Relaxed crystal structures

NaAlGeSe4 (I-4), relaxed in r2SCAN+rVV10:
{"group": "I-4", "cell": {"a": 6.433, "c": 8.921}, "sites": [["Na", "2a", 0, 0, 0], ["Al", "2c", 0, 0.5, 0.25], ["Ge", "2b", 0, 0, 0.5], ["Se", "8g", 0.2066, 0.2246, 0.3531]]}

RbAlSiS4 (I-4), relaxed in r2SCAN+rVV10:
{"group": "I-4", "cell": {"a": 8.025, "c": 5.649}, "sites": [["Al", "2a", 0, 0, 0], ["Si", "2b", 0, 0, 0.5], ["Rb", "2c", 0, 0.5, 0.25], ["S", "8g", 0.1738, 0.1159, 0.2661]]}
